Relaxed structures: I4/m Nb5Se4(100) on Fm-3m Ni(110)

1 cell of Nb5Se4(100) on 4 of Ni(110), with [001] along [001]; the film is strained by +0.7% and −0.9% in the plane and +0.2% along its normal. The learned potential PET-MAD placed the film on the substrate, for up to three pairs of terminations. DFT then relaxed up to 6 Å on each side of the interface, with the rest of the substrate held and the rest of the film rigid, and the same atoms of each slab alone.

The interface (15 Nb, 40 Ni and 12 Se atoms), relaxed in r2SCAN+rVV10:
67
Lattice="0 3.469 0 -9.8118 0 0 0 0 43.2" pbc="T T F"
Ni -8.585 1.734 7.6
Ni -6.132 1.734 7.6
Ni -3.679 1.734 7.6
Ni -1.226 1.734 7.6
Ni -7.359 0 8.827
Ni -4.906 0 8.827
Ni -2.453 0 8.827
Ni 0 0 8.827
Ni -8.585 1.734 10.053
Ni -6.132 1.734 10.053
Ni -3.679 1.734 10.053
Ni -1.226 1.734 10.053
Ni -7.359 0 11.28
Ni -4.906 0 11.28
Ni -2.453 0 11.28
Ni 0 0 11.28
Ni -8.585 1.734 12.506
Ni -6.132 1.734 12.506
Ni -3.679 1.734 12.506
Ni -1.226 1.734 12.506
Ni -9.806 0.001 13.715
Ni -4.916 0 13.727
Ni -2.457 0.001 13.716
Ni -7.359 3.469 13.739
Ni -3.69 1.734 14.937
Ni -1.23 1.737 14.928
Ni -8.582 1.734 14.964
Ni -6.141 1.738 14.974
Ni -2.465 0 16.14
Ni -0.002 3.467 16.144
Ni -7.367 0.006 16.223
Ni -4.926 3.467 16.188
Ni -3.76 1.733 17.362
Ni -1.199 1.734 17.354
Ni -8.588 1.732 17.456
Ni -6.163 1.736 17.479
Ni -2.497 0.001 18.519
Ni -9.792 3.468 18.564
Ni -7.385 0.006 18.654
Ni -5 0.001 18.683
Se -2.715 1.734 19.916
Nb -0.889 3.468 20.75
Nb -4.138 3.467 21.156
Se -9.225 1.734 22.027
Nb -2.267 1.734 22.586
Se -5.135 1.734 22.93
Nb -0.426 0 23.897
Nb -3.637 0 24.392
Se -7.77 0 24.701
Se -1.815 1.734 25.357
Nb -5.917 1.737 25.493
Nb -9.139 1.734 26.21
Se -4.452 0.006 26.895
Nb -7.223 0 27.463
Se -0.177 3.461 28.037
Nb -5.306 1.736 28.719
Nb -8.475 1.732 29.421
Se -2.826 1.735 29.55
Se -6.676 3.467 30.255
Nb -0.99 0.001 30.477
Nb -4.228 0.003 31.095
Se -9.4 1.734 31.971
Nb -2.314 1.739 32.249
Se -4.902 1.734 33.043
Nb -0.685 0.002 33.76
Nb -3.165 3.467 34.267
Se -1.585 1.733 35.634

The strained slab of I4/m Nb5Se4(100) alone (15 Nb and 12 Se atoms), relaxed in r2SCAN+rVV10:
27
Lattice="0 3.469 0 -9.8118 0 0 0 0 30.24" pbc="T T F"
Se -2.993 1.739 6.962
Nb -1.448 0.004 8.349
Nb -3.915 0.004 8.815
Se -9.501 1.738 9.526
Nb -2.343 1.738 10.308
Se -5.108 1.739 10.584
Nb -0.435 0.004 11.485
Nb -3.7 0.005 12.072
Se -7.803 0.004 12.339
Se -1.816 1.739 13.022
Nb -5.956 1.74 13.166
Nb -9.155 1.738 13.87
Se -4.469 0.01 14.555
Nb -7.24 0.004 15.123
Se -0.194 3.465 15.697
Nb -5.323 1.74 16.379
Nb -8.491 1.735 17.081
Se -2.842 1.739 17.21
Se -6.692 0.002 17.915
Nb -1.007 0.004 18.137
Nb -4.245 0.007 18.755
Se -9.416 1.737 19.631
Nb -2.331 1.742 19.909
Se -4.918 1.738 20.703
Nb -0.702 0.005 21.42
Nb -3.182 0.002 21.927
Se -1.601 1.737 23.294
